Relaxed point defects in Sb8Se9S3 (P-1)

Each is one defect in a periodic cell, named by the atoms that it adds and removes. Nearby atoms may have rearranged, and its site needn't be the most stable one. Unless it was free, the lattice is the bulk crystal's, which may come from another functional.

One Sb vacancy (S12Sb31Se36, net moment 1 μB), relaxed in r2SCAN+rVV10:
79
Lattice="3.9864 -0.0752 11.9269 7.8904 11.5431 -0.0121 -0.0153 23.0802 -0.0109" pbc="T T T"
Sb 2.908 9.394 0.367
Sb 2.943 21.121 0.365
Sb 6.955 21.059 0.356
Sb 6.954 32.637 0.357
S 2.978 4.396 0.564
Se 6.891 15.721 0.609
S 2.954 15.91 0.59
Se 6.921 27.36 0.644
S 0.993 10.841 1.237
S 1.006 22.346 1.425
Se 4.948 10.903 1.474
Se 4.944 22.489 1.527
Sb 4.94 29.123 1.649
Sb 4.799 17.554 1.656
Sb 0.937 6.186 1.753
Sb 0.996 17.739 1.751
Se 2.943 7.983 2.53
Se 2.99 19.52 2.512
Se 6.856 19.504 2.465
Se 6.89 31.054 2.474
Se 4.94 13.724 3.413
Se 8.874 13.686 3.418
Se 8.845 25.216 3.37
Se 4.942 25.28 3.455
Sb 2.963 11.926 4.162
Sb 6.869 11.864 4.249
Sb 6.854 23.382 4.233
Sb 2.979 23.467 4.211
Se 6.904 16.652 4.411
Se 6.895 28.231 4.407
Se 2.968 5.092 4.45
Se 2.958 16.626 4.457
Se 8.878 21.503 5.304
S 4.942 10.139 5.419
S 4.928 21.678 5.409
Se 8.878 33.093 5.371
Sb 8.856 26.765 5.521
Sb 4.944 15.237 5.598
Sb 8.865 15.252 5.569
Sb 4.94 26.853 5.61
Sb 2.985 7.738 6.349
Sb 6.889 19.236 6.315
Sb 6.908 7.74 6.376
Sb 2.977 19.267 6.38
S 6.912 12.922 6.468
Se 2.941 13.015 6.523
S 6.918 24.412 6.469
Se 2.971 1.484 6.585
Se 8.888 17.925 7.48
Se 8.875 29.47 7.505
Se 4.941 6.36 7.551
Sb 4.956 11.163 7.639
Se 4.932 17.877 7.566
Sb 4.981 22.715 7.636
Sb 8.897 11.11 7.73
Sb 8.846 22.61 7.657
Se 2.994 9.336 8.476
Se 6.898 9.344 8.539
Se 6.895 20.823 8.462
Se 2.981 20.896 8.499
Se 8.924 14.951 9.33
Se 5.038 3.444 9.441
Se 4.915 14.914 9.372
Se 8.889 26.557 9.42
Sb 10.895 16.671 10.148
Sb 10.913 28.301 10.19
Sb 7.046 5.351 10.261
Sb 7.057 16.89 10.313
Se 6.978 23.622 10.405
S 10.753 23.713 10.375
S 11.006 12.146 10.522
Se 4.777 13.121 10.952
Se 4.939 7.207 11.316
S 8.879 18.509 11.329
Se 4.998 18.715 11.294
Sb 8.946 13.217 11.382
S 8.894 30.143 11.361
Sb 4.992 1.917 11.601
Sb 8.916 25.006 11.615

Sn in place of one Sb atom (S12Sb31Se36Sn, charge +1), relaxed in r2SCAN+rVV10:
80
Lattice="3.9864 -0.0752 11.9269 7.8904 11.5431 -0.0121 -7.9058 11.5371 0.0012" pbc="T T T"
Sb -4.989 9.563 0.302
Sb -0.956 9.56 0.336
Sb 2.941 9.578 0.326
Sb -0.969 21.096 0.334
S 2.947 15.934 0.548
Se -0.978 4.24 0.633
S 2.955 4.388 0.558
Se -1.004 15.773 0.612
S -6.921 10.803 1.386
S 0.983 10.806 1.39
Se -2.985 10.919 1.514
Se 4.949 10.927 1.56
Sb -3.038 6.118 1.662
Sb 0.99 6.214 1.73
Sb -3.046 17.655 1.658
Sb 0.971 17.755 1.72
Se -1.026 7.986 2.461
Se 2.961 8.006 2.503
Se -1.03 19.522 2.459
Se 2.942 19.551 2.476
Se -2.926 13.713 3.436
Se 1.002 13.661 3.413
Se 0.904 2.084 3.5
Se 5.074 13.674 3.522
Sb -1.001 11.815 4.211
Sb -4.898 11.903 4.198
Sb 3.024 11.907 4.214
Se 2.973 5.035 4.405
Se -0.974 5.118 4.435
Se 2.978 16.583 4.397
Se -0.986 16.651 4.386
Sn 6.907 12.118 4.696
Se 1.038 9.981 5.314
Se 8.724 10.179 5.267
S -2.964 10.124 5.379
S 5.12 10.351 5.379
Sb 0.969 15.235 5.554
Sb -2.94 15.251 5.606
Sb 0.986 3.772 5.659
Sb 4.952 15.339 5.693
Sb -0.975 7.762 6.234
Sb 3.022 7.695 6.29
Sb 6.899 7.658 6.292
Sb 2.953 19.239 6.267
S -0.967 12.831 6.461
Se 2.98 1.462 6.566
Se 2.96 13.017 6.576
S 6.922 13.129 6.88
Se 1.027 6.396 7.441
Se 4.954 6.309 7.522
Se 0.988 17.895 7.466
Se 4.911 17.927 7.459
Sb -2.922 11.158 7.62
Sb 0.968 11.094 7.677
Sb 4.973 11.207 7.744
Sb 8.859 11.115 7.765
Se -0.991 9.259 8.419
Se 3.021 9.321 8.407
Se 6.896 9.278 8.445
Se 2.947 20.859 8.387
Se 1.031 3.431 9.435
Se 4.999 3.439 9.429
Se 1.009 14.963 9.399
Se 4.983 15.003 9.439
Sb 3 5.217 10.184
Sb 7.008 5.318 10.248
Sb 2.969 16.768 10.168
Sb 7.008 16.866 10.242
Se -0.953 12.042 10.357
Se 6.958 12.043 10.428
S 2.994 12.164 10.519
S 10.881 12.159 10.507
S 1.023 7.031 11.342
Se 4.972 7.197 11.284
S 1.007 18.567 11.338
Se 4.952 18.729 11.267
Sb 4.943 1.87 11.552
Sb 1.039 13.405 11.578
Sb 4.916 13.442 11.569
Sb 8.966 13.41 11.609

Sn in place of one Sb atom (S24Sb63Se72Sn, charge -1), relaxed in r2SCAN+rVV10:
160
Lattice="11.8845 -0.0722 11.9203 -3.9194 11.462 11.9282 -3.904 -11.6182 11.9391" pbc="T T T"
Sb 3.005 0.399 4.231
Sb -1.01 0.314 4.287
Se 1.012 -1.554 5.363
Sb -0.982 -3.832 6.325
S -0.967 1.34 6.523
Se 2.975 1.492 6.594
Sb 0.983 -0.457 7.723
Sb 4.999 -0.373 7.669
Se -0.985 -2.26 8.485
Se 3.001 -2.204 8.506
Se 1.011 3.46 9.429
Se -2.909 -8.07 9.483
Se -2.905 3.474 9.463
Sb -0.885 -6.201 10.276
Sb -0.887 5.355 10.271
Se -0.96 0.542 10.407
Se 6.932 0.544 10.404
S 2.982 0.652 10.554
Se -2.926 -4.331 11.322
Se 4.972 -4.329 11.31
Se -2.932 7.214 11.318
S 1.019 -4.479 11.373
S 1.013 7.068 11.37
Sb -2.977 -9.634 11.626
Sb -2.969 1.903 11.598
Sb 1.043 1.902 11.617
Sb 4.925 1.913 11.59
Sb -0.968 -2.041 12.269
Sb 3.04 -2.048 12.294
Sb 6.924 -2.038 12.263
Sb -0.984 9.504 12.266
S -0.941 -7.208 12.524
S -0.945 4.34 12.517
Se 2.998 4.194 12.572
S -2.909 -0.792 13.33
S 4.986 -0.79 13.33
S -2.923 10.748 13.338
Se 1.034 -0.684 13.481
Se 8.928 -0.68 13.474
Sb 0.957 -5.485 13.62
Sb 0.955 6.053 13.617
Sb -2.919 -5.378 13.71
Sb 4.987 -5.378 13.698
Sb -2.92 6.156 13.701
Sb 4.975 6.165 13.694
Se 2.98 -3.613 14.429
Se 2.972 7.931 14.423
Se -0.937 -3.59 14.462
Se 6.96 -3.589 14.455
Se -0.945 7.949 14.457
Se -2.917 -9.473 15.392
Se 1.064 -9.419 15.407
Se -2.921 2.024 15.392
Se 1.06 2.105 15.385
Se 4.974 2.059 15.364
Se 8.96 2.123 15.396
Sb 2.959 0.249 16.216
Sb -0.939 0.253 16.217
Sb 6.99 0.318 16.157
Se 3.024 -6.486 16.331
Sb -4.889 0.178 16.273
Se -4.879 5.03 16.344
Se 3.034 5.061 16.329
Se -4.869 -6.478 16.35
Se -0.927 -6.504 16.399
Se 6.963 -6.512 16.39
Se -0.927 5.004 16.392
Se 6.968 5.023 16.375
Se -2.9 -1.603 17.333
Se 5.006 -1.628 17.292
S 1.04 -1.499 17.395
S 8.943 -1.48 17.364
S 1.029 10.057 17.364
Sb -2.917 -7.872 17.526
Sb 4.985 -7.895 17.519
Sb -2.921 3.613 17.52
Sb 1.058 3.639 17.549
Sb 4.967 3.649 17.507
Sb 1.062 -7.838 17.574
Sb 8.956 3.702 17.564
Sb 2.993 7.644 18.243
Sb 3.01 -3.91 18.25
Sb 6.989 -3.865 18.293
Sb -4.887 -3.824 18.312
Sb -0.92 7.663 18.294
Sb 6.975 7.665 18.29
Sb -0.918 -3.789 18.36
S -4.913 1.317 18.446
S 3.036 1.268 18.449
S 3.024 -10.276 18.451
Se 6.964 1.414 18.519
Se -0.899 1.454 18.521
Se 5 -5.239 19.429
Se -2.913 6.293 19.426
Se 4.975 6.303 19.422
Se 1.06 -5.288 19.458
Se 8.946 -5.266 19.48
Se -2.907 -5.207 19.456
Se 1.032 6.274 19.479
Se 8.917 6.253 19.45
Sb 1.061 -0.494 19.646
Sb 4.968 -0.528 19.648
Sb 8.977 -0.448 19.599
Sn -2.924 -0.392 19.812
Se 3.014 -2.344 20.418
Se 6.993 -2.282 20.443
Se 2.988 9.203 20.415
Se 6.97 9.256 20.435
Se -4.956 -2.348 20.48
Se -0.844 -2.301 20.514
Se 5.003 -8.162 21.36
Se 1.086 -8.139 21.393
Se -2.9 3.368 21.359
Se 1.084 3.397 21.394
Se 5.002 3.377 21.356
Sb -0.915 -6.369 22.128
Sb 6.978 -6.372 22.122
Sb -0.922 5.159 22.122
Sb 6.981 5.166 22.116
Sb 3.1 -6.265 22.206
Sb 3.099 5.273 22.197
Se 3.03 0.464 22.341
Se -4.896 0.481 22.358
S 6.971 -10.965 22.493
S -0.914 0.585 22.495
S 6.974 0.575 22.477
Se 1.057 -4.399 23.245
S 5.001 -4.542 23.304
S 5.003 6.991 23.3
Sb 1.026 1.837 23.538
Sb 5.036 1.821 23.546
Sb 5.031 -9.715 23.552
Sb -2.863 1.825 23.56
Sb -0.865 -2.123 24.226
Sb 3.018 -2.111 24.202
Sb 7.028 -2.124 24.219
Sb 7.019 9.416 24.221
S 3.044 4.264 24.444
Se 6.979 -7.41 24.512
S 3.042 -7.278 24.45
Se -0.911 4.108 24.507
Se 6.987 4.115 24.503
S 1.076 -0.862 25.265
Se -2.88 -0.758 25.409
Se 5.023 -0.757 25.408
Sb 4.948 -5.556 25.549
Sb 4.943 5.974 25.543
Se 3.043 -3.659 26.394
Se 6.966 -3.683 26.358
Se 6.96 7.849 26.355
Se 1.058 1.984 27.302
Se 5.043 2.039 27.307
Sb -0.934 0.155 28.145
Sb 3.099 0.255 28.088
Se 1.082 -1.706 29.225
S 5.03 -1.567 29.321
Sb 5.043 3.566 29.475
Se 3.034 1.342 30.451
Sb 1.056 -0.611 31.583
Sb 5.093 -0.555 31.568

Sn in place of one Sb atom (S24Sb63Se72Sn, atomic moments summing to 0.7 μB), relaxed in r2SCAN+rVV10:
160
Lattice="11.8845 -0.0722 11.9203 -3.9194 11.462 11.9282 -3.904 -11.6182 11.9391" pbc="T T T"
Sb 2.992 0.388 4.213
Sb -1.03 0.299 4.269
Se 0.999 -1.557 5.35
Sb -0.996 -3.824 6.309
S -0.977 1.334 6.505
Se 2.964 1.485 6.58
Sb 0.974 -0.459 7.716
Sb 4.987 -0.376 7.659
Se -0.992 -2.263 8.474
Se 2.992 -2.207 8.499
Se -2.909 -8.073 9.441
Se 0.997 3.44 9.409
Se -2.923 3.461 9.446
Sb -0.888 -6.199 10.26
Sb -0.901 5.336 10.254
Se -0.971 0.531 10.392
Se 6.924 0.535 10.385
S 2.97 0.64 10.536
Se -2.937 -4.337 11.299
Se 4.965 -4.323 11.302
Se -2.942 7.207 11.295
S 1.016 -4.484 11.359
S 1.002 7.056 11.355
Sb -2.957 -9.646 11.57
Sb -2.98 1.89 11.581
Sb 1.034 1.886 11.6
Sb 4.917 1.897 11.572
Sb -0.975 -2.05 12.255
Sb 3.035 -2.049 12.29
Sb 6.92 -2.036 12.257
Sb -0.978 9.494 12.251
S -0.941 -7.217 12.503
S -0.956 4.325 12.502
Se 2.995 4.173 12.559
S -2.918 -0.806 13.309
S 4.982 -0.792 13.323
S -2.914 10.749 13.305
Se 1.023 -0.687 13.473
Se 8.932 -0.678 13.458
Sb 0.956 -5.498 13.605
Sb 0.95 6.039 13.598
Sb -2.918 -5.397 13.68
Sb 4.98 -5.381 13.684
Sb 4.973 6.147 13.673
Sb -2.928 6.155 13.679
Se -0.94 -3.608 14.445
Se 2.977 -3.621 14.423
Se 6.958 -3.591 14.449
Se -0.944 7.939 14.441
Se 2.972 7.911 14.417
Se -2.938 -9.489 15.368
Se 1.051 -9.427 15.395
Se -2.946 2.024 15.365
Se 4.943 2.047 15.357
Se 1.004 2.088 15.414
Se 8.93 2.113 15.378
Sb 6.969 0.305 16.141
Sb -4.93 0.177 16.197
Sb -0.953 0.249 16.168
Sb 2.944 0.225 16.214
Se -4.888 -6.505 16.333
Se 3.016 -6.499 16.332
Se -4.895 5.039 16.327
Se 2.983 5.021 16.336
Se -0.936 -6.524 16.385
Se 6.967 -6.523 16.385
Se -0.949 5.004 16.377
Se 6.944 5.005 16.372
Se -2.93 -1.739 17.154
Se 4.976 -1.634 17.282
S 8.92 -1.486 17.349
S 1.019 10.053 17.35
S 1.016 -1.503 17.376
Sb -2.929 -7.901 17.509
Sb 4.971 -7.902 17.512
Sb -2.946 3.633 17.499
Sb 4.951 3.626 17.506
Sb 8.936 3.672 17.548
Sb 1.048 -7.861 17.562
Sb 1.03 3.664 17.562
Sb -4.909 -3.911 18.23
Sb 2.988 -3.913 18.245
Sb 2.982 7.636 18.229
Sb -0.941 -3.854 18.292
Sb 6.97 -3.864 18.285
Sb 6.961 7.649 18.271
Sb -0.934 7.668 18.284
S 3.018 -10.282 18.441
S 2.997 1.259 18.447
S -4.861 1.202 18.451
Se 6.946 1.409 18.505
Se -1.009 1.352 18.555
Se -2.93 -5.25 19.408
Se 4.981 -5.245 19.412
Se -2.931 6.295 19.407
Se 4.96 6.288 19.401
Se 1.028 -5.275 19.472
Se 8.926 -5.264 19.46
Sn -2.969 -0.579 19.528
Se 1.021 6.266 19.46
Se 8.908 6.252 19.453
Sb 1.052 -0.483 19.625
Sb 4.95 -0.534 19.646
Sb 8.971 -0.451 19.585
Se -4.916 -2.351 20.408
Se 2.993 -2.348 20.411
Se 6.978 -2.28 20.429
Se 2.986 9.197 20.395
Se 6.968 9.245 20.416
Se -0.938 -2.284 20.45
Se 4.994 -8.174 21.338
Se -2.903 3.373 21.344
Se 4.985 3.369 21.341
Se 1.066 -8.156 21.374
Se 1.072 3.39 21.377
Sb -0.93 -6.391 22.114
Sb 6.972 -6.387 22.104
Sb -0.927 5.158 22.111
Sb 6.965 5.155 22.102
Sb 3.09 -6.283 22.186
Sb 3.088 5.266 22.187
Se -4.861 0.454 22.302
Se 3.016 0.454 22.327
S 6.974 -10.972 22.463
S -0.927 0.563 22.472
S 6.957 0.567 22.462
Se 1.049 -4.416 23.231
S 4.991 -4.567 23.282
S 4.992 6.988 23.283
Sb 5.034 -9.728 23.528
Sb -2.867 1.807 23.527
Sb 1.012 1.822 23.514
Sb 5.023 1.811 23.529
Sb -0.871 -2.135 24.223
Sb 3.011 -2.125 24.193
Sb 7.019 -2.136 24.2
Sb 7.019 9.418 24.2
S 3.041 -7.3 24.431
S 3.04 4.258 24.435
Se 6.991 -7.448 24.485
Se -0.913 4.101 24.494
Se 6.981 4.103 24.489
S 1.074 -0.882 25.26
Se -2.879 -0.766 25.402
Se 5.019 -0.77 25.399
Sb 4.947 -5.582 25.527
Sb 4.939 5.977 25.529
Se 6.961 -3.71 26.332
Se 6.963 7.854 26.34
Se 3.049 -3.689 26.377
Se 1.042 1.982 27.291
Se 5.037 2.025 27.329
Sb -0.948 0.146 28.131
Sb 3.064 0.232 28.081
Se 1.073 -1.716 29.208
S 5 -1.576 29.283
Sb 5.023 3.6 29.483
Se 3.042 1.329 30.446
Sb 5.056 -0.561 31.531
Sb 1.044 -0.615 31.572

One Se vacancy (S12Sb32Se35), loosely relaxed in r2SCAN+rVV10:
79
Lattice="3.9864 -0.0752 11.9269 7.8904 11.5431 -0.0121 -7.9058 11.5371 0.0012" pbc="T T T"
Sb -5.016 9.57 0.294
Sb 2.907 9.622 0.264
Sb -0.924 9.686 0.299
Sb -0.965 21.119 0.318
S 2.888 15.915 0.512
Se -0.967 4.313 0.601
S 2.972 4.501 0.589
Se -1.021 15.69 0.766
S -6.915 10.829 1.386
S 0.97 10.818 1.429
Se -2.992 10.941 1.52
Se 4.909 10.963 1.483
Sb -2.999 6.153 1.686
Sb 0.978 6.189 1.67
Sb 4.799 6.25 1.698
Sb 0.982 17.812 1.757
Se -1.08 7.985 2.388
Se 2.93 8.071 2.485
Se -1.025 19.594 2.481
Se 2.965 19.578 2.495
Se 0.976 2.111 3.428
Se 0.999 13.672 3.437
Se -2.945 13.726 3.476
Se 4.976 13.706 3.463
Sb -4.896 11.889 4.238
Sb 2.999 11.907 4.211
Sb 6.902 11.789 4.268
Sb -1.009 11.853 4.267
Se -0.996 5.126 4.371
Se 2.96 5.085 4.441
Se -0.978 16.642 4.42
Se 2.965 16.62 4.437
Se 0.986 9.983 5.351
S -2.966 10.148 5.429
S 4.945 10.097 5.434
Se 1.01 21.506 5.363
Sb 0.971 3.688 5.552
Sb 0.974 15.222 5.591
Sb -2.957 15.278 5.636
Sb 4.953 15.3 5.593
Sb -1.013 7.684 6.314
Sb 2.986 7.746 6.341
Sb 6.954 7.69 6.297
Sb 3.007 19.25 6.395
S 6.931 12.813 6.507
S -0.975 12.891 6.495
Se 2.949 1.487 6.578
Se 2.963 12.987 6.586
Se 4.948 6.347 7.513
Se 0.986 6.367 7.48
Se 1.015 17.898 7.528
Se 4.955 17.826 7.567
Sb -2.949 11.138 7.68
Sb 0.965 11.096 7.704
Sb 4.978 11.116 7.672
Sb 8.828 11.103 7.735
Se -1.018 9.262 8.461
Se 2.963 9.314 8.491
Se 6.905 9.255 8.463
Se 2.989 20.862 8.508
Se 1.051 3.483 9.408
Se 5.08 3.466 9.442
Se 1.053 14.95 9.468
Sb 3.117 5.179 10.092
Sb 3.279 16.251 10.209
Sb 7.16 5.469 10.292
Se 6.94 12.145 10.32
Sb 7.145 17.012 10.316
Se -0.994 12.055 10.365
S 10.894 12.19 10.49
S 2.932 12.212 10.601
Se 4.979 7.237 11.246
S 0.98 7.043 11.302
Se 4.937 18.747 11.295
Sb 4.762 13.847 11.434
S 1.024 18.674 11.374
Sb 8.883 13.395 11.545
Sb 4.917 1.883 11.559
Sb 0.974 13.343 11.665

One Se vacancy (S12Sb32Se35, charge +1, atomic moments summing to 0.5 μB), loosely relaxed in r2SCAN+rVV10:
79
Lattice="3.9864 -0.0752 11.9269 7.8904 11.5431 -0.0121 -7.9058 11.5371 0.0012" pbc="T T T"
Sb -4.967 9.567 0.335
Sb 2.909 9.56 0.324
Sb -0.963 21.094 0.334
Sb -0.961 9.509 0.433
Se -0.993 4.212 0.611
S 2.944 4.403 0.58
Se -0.997 15.776 0.609
S 2.951 15.936 0.564
S -6.909 10.795 1.403
S 0.984 10.799 1.416
Se 4.911 10.915 1.522
Se -3.001 10.916 1.579
Sb -3.063 6.064 1.7
Sb -3.043 17.645 1.667
Sb 0.978 17.746 1.728
Sb 0.997 6.179 1.788
Se 2.953 7.984 2.512
Se -1.032 19.522 2.457
Se 2.951 19.522 2.496
Se -1.026 7.933 2.563
Se 0.929 2.176 3.334
Se 1 13.719 3.43
Se 5.018 13.75 3.408
Se -2.901 13.768 3.472
Sb -0.967 11.915 4.235
Sb -4.857 11.951 4.167
Sb 3.027 11.97 4.193
Sb 6.881 11.792 4.25
Se -0.941 16.669 4.386
Se 2.983 5.05 4.526
Se 3.016 16.617 4.476
Se 1.013 10.02 5.341
Se 1.034 21.539 5.329
S 4.954 10.146 5.404
S -3.033 10.253 5.387
Sb 5.071 15.3 5.549
Sb 1.085 3.446 5.577
Sb 1.012 15.289 5.604
Sb -2.888 15.336 5.655
Sb 6.935 7.696 6.244
Sb 2.984 7.731 6.319
Sb -0.985 7.816 6.286
Sb 3.012 19.238 6.317
Se 2.866 1.646 6.531
S 6.943 12.849 6.476
S -0.963 12.883 6.508
Se 3.036 13.071 6.563
Se 0.938 6.409 7.417
Se 4.96 6.365 7.52
Se 1.005 17.916 7.474
Se 4.988 17.9 7.498
Sb 8.843 11.024 7.718
Sb 5.001 11.118 7.67
Sb -2.886 11.151 7.669
Sb 1.047 11.195 7.667
Se 6.909 9.24 8.444
Se -1.015 9.337 8.421
Se 2.983 9.331 8.469
Se 2.998 20.852 8.462
Se 1.015 3.433 9.394
Se 5 3.454 9.437
Se 0.999 14.978 9.422
Se 5.003 14.995 9.432
Sb 2.991 5.222 10.174
Sb 2.995 16.781 10.168
Sb 7.007 16.871 10.245
Sb 7.011 5.326 10.26
Se -0.952 12.045 10.392
Se 6.935 12.043 10.373
S 2.982 12.158 10.541
S 10.883 12.175 10.52
Se 4.933 7.171 11.348
S 1.018 18.565 11.346
Se 4.952 18.724 11.275
S 1.032 7.01 11.394
Sb 4.927 1.895 11.569
Sb 1.053 13.425 11.595
Sb 4.924 13.428 11.558
Sb 8.937 13.411 11.575
